Relaxed structures: Ni5GaAs

In Ni5GaAs, one As atom in 4 was replaced by Si or Co. All runs used one cell of 28 atoms, in which the atoms and the lattice relaxed.

Ni5GaAs (P4/mmm), relaxed in GAM (VASP):
{"group": "P4/mmm", "cell": {"a": 3.671, "c": 6.352}, "sites": [["As", "1b", 0, 0, 0.5], ["Ga", "1c", 0.5, 0.5, 0], ["Ni", "1a", 0, 0, 0], ["Ni", "4i", 0, 0.5, 0.2762]]}

Ni5GaAs (P4/mmm), relaxed in r2SCAN+rVV10 (our DFT code):
{"group": "P4/mmm", "cell": {"a": 3.614, "c": 6.317}, "sites": [["As", "1b", 0, 0, 0.5], ["Ga", "1c", 0.5, 0.5, 0], ["Ni", "1a", 0, 0, 0], ["Ni", "4i", 0, 0.5, 0.2713]]}

Si substituting for As in Ni5GaAs (P4/mmm), 1 in 4, relaxed in r2SCAN (our DFT code):
{"group": "I4/mmm", "cell": {"a": 7.253, "c": 12.566}, "sites": [["As", "2b", 0, 0, 0.5], ["As", "4c", 0, 0.5, 0], ["Ga", "8f", 0.25, 0.25, 0.25], ["Ni", "4d", 0, 0.5, 0.25], ["Ni", "4e", 0, 0, 0.2476], ["Ni", "16n", 0, 0.2477, 0.1115], ["Ni", "16n", 0, 0.2496, 0.3853], ["Si", "2a", 0, 0, 0]]}

Si substituting for As in Ni5GaAs (P4/mmm), 1 in 4, relaxed in PBEsol (our DFT code):
{"group": "I4/mmm", "cell": {"a": 7.23, "c": 12.539}, "sites": [["As", "2b", 0, 0, 0.5], ["As", "4c", 0, 0.5, 0], ["Ga", "8f", 0.25, 0.25, 0.25], ["Ni", "4d", 0, 0.5, 0.25], ["Ni", "4e", 0, 0, 0.2479], ["Ni", "16n", 0, 0.2479, 0.1114], ["Ni", "16n", 0, 0.2497, 0.3859], ["Si", "2a", 0, 0, 0]]}

Si substituting for As in Ni5GaAs (P4/mmm), 1 in 4, relaxed in GAM (VASP):
{"group": "I4/mmm", "cell": {"a": 7.35, "c": 12.567}, "sites": [["As", "2b", 0, 0, 0.5], ["As", "4c", 0, 0.5, 0], ["Ga", "8f", 0.25, 0.25, 0.25], ["Ni", "4d", 0, 0.5, 0.25], ["Ni", "4e", 0, 0, 0.248], ["Ni", "16n", 0, 0.248, 0.1092], ["Ni", "16n", 0, 0.2497, 0.388], ["Si", "2a", 0, 0, 0]]}

Si substituting for As in Ni5GaAs (P4/mmm), 1 in 4, relaxed in r2SCAN+rVV10 (our DFT code):
{"group": "I4/mmm", "cell": {"a": 7.226, "c": 12.538}, "sites": [["As", "2b", 0, 0, 0.5], ["As", "4c", 0, 0.5, 0], ["Ga", "8f", 0.25, 0.25, 0.25], ["Ni", "4d", 0, 0.5, 0.25], ["Ni", "4e", 0, 0, 0.2477], ["Ni", "16n", 0, 0.2478, 0.1116], ["Ni", "16n", 0, 0.2496, 0.3854], ["Si", "2a", 0, 0, 0]]}

Si substituting for As in Ni5GaAs (P4/mmm), 1 in 4, relaxed in HSE06 (our DFT code):
{"group": "I4/mmm", "cell": {"a": 7.243, "c": 12.569}, "sites": [["As", "2b", 0, 0, 0.5], ["As", "4c", 0, 0.5, 0], ["Ga", "8f", 0.25, 0.25, 0.25], ["Ni", "4d", 0, 0.5, 0.25], ["Ni", "4e", 0, 0, 0.2481], ["Ni", "16n", 0, 0.2479, 0.1102], ["Ni", "16n", 0, 0.2497, 0.3872], ["Si", "2a", 0, 0, 0]]}

Si substituting for As in Ni5GaAs (P4/mmm), 1 in 4, relaxed in HISS (our DFT code):
{"group": "I4/mmm", "cell": {"a": 7.2, "c": 12.502}, "sites": [["As", "2b", 0, 0, 0.5], ["As", "4c", 0, 0.5, 0], ["Ga", "8f", 0.25, 0.25, 0.25], ["Ni", "4d", 0, 0.5, 0.25], ["Ni", "4e", 0, 0, 0.2482], ["Ni", "16n", 0, 0.248, 0.1099], ["Ni", "16n", 0, 0.2497, 0.3877], ["Si", "2a", 0, 0, 0]]}

Co substituting for As in Ni5GaAs (P4/mmm), 1 in 4, spin-polarized, relaxed in r2SCAN (our DFT code):
{"group": "I4/mmm", "cell": {"a": 7.227, "c": 12.742}, "sites": [["As", "2b", 0, 0, 0.5], ["As", "4c", 0, 0.5, 0], ["Co", "2a", 0, 0, 0], ["Ga", "8f", 0.25, 0.25, 0.25], ["Ni", "4d", 0, 0.5, 0.25], ["Ni", "4e", 0, 0, 0.2479], ["Ni", "16n", 0, 0.2491, 0.3853], ["Ni", "16n", 0, 0.2507, 0.1154]]}

Co substituting for As in Ni5GaAs (P4/mmm), 1 in 4, spin-polarized, relaxed in PBEsol (our DFT code):
{"group": "I4/mmm", "cell": {"a": 7.223, "c": 12.621}, "sites": [["As", "2b", 0, 0, 0.5], ["As", "4c", 0, 0.5, 0], ["Co", "2a", 0, 0, 0], ["Ga", "8f", 0.25, 0.25, 0.25], ["Ni", "4d", 0, 0.5, 0.25], ["Ni", "4e", 0, 0, 0.2479], ["Ni", "16n", 0, 0.2493, 0.3859], ["Ni", "16n", 0, 0.2499, 0.1138]]}

Co substituting for As in Ni5GaAs (P4/mmm), 1 in 4, spin-polarized, relaxed in GAM (VASP):
{"group": "I4/mmm", "cell": {"a": 7.364, "c": 12.686}, "sites": [["As", "2b", 0, 0, 0.5], ["As", "4c", 0, 0.5, 0], ["Co", "2a", 0, 0, 0], ["Ga", "8f", 0.25, 0.25, 0.25], ["Ni", "4d", 0, 0.5, 0.25], ["Ni", "4e", 0, 0, 0.2486], ["Ni", "16n", 0, 0.2493, 0.3879], ["Ni", "16n", 0, 0.2524, 0.1132]]}

Co substituting for As in Ni5GaAs (P4/mmm), 1 in 4, spin-polarized, relaxed in r2SCAN+rVV10 (our DFT code):
{"group": "I4/mmm", "cell": {"a": 7.201, "c": 12.705}, "sites": [["As", "2b", 0, 0, 0.5], ["As", "4c", 0, 0.5, 0], ["Co", "2a", 0, 0, 0], ["Ga", "8f", 0.25, 0.25, 0.25], ["Ni", "4d", 0, 0.5, 0.25], ["Ni", "4e", 0, 0, 0.248], ["Ni", "16n", 0, 0.2492, 0.3853], ["Ni", "16n", 0, 0.2506, 0.1153]]}

Co substituting for As in Ni5GaAs (P4/mmm), 1 in 4, spin-polarized, relaxed in HSE06 (our DFT code) (doubtful):
{"group": "I4/mmm", "cell": {"a": 7.279, "c": 12.765}, "sites": [["As", "2b", 0, 0, 0.5], ["As", "4c", 0, 0.5, 0], ["Co", "2a", 0, 0, 0], ["Ga", "8f", 0.25, 0.25, 0.25], ["Ni", "4d", 0, 0.5, 0.25], ["Ni", "4e", 0, 0, 0.2488], ["Ni", "16n", 0, 0.2486, 0.3865], ["Ni", "16n", 0, 0.2521, 0.1169]]}
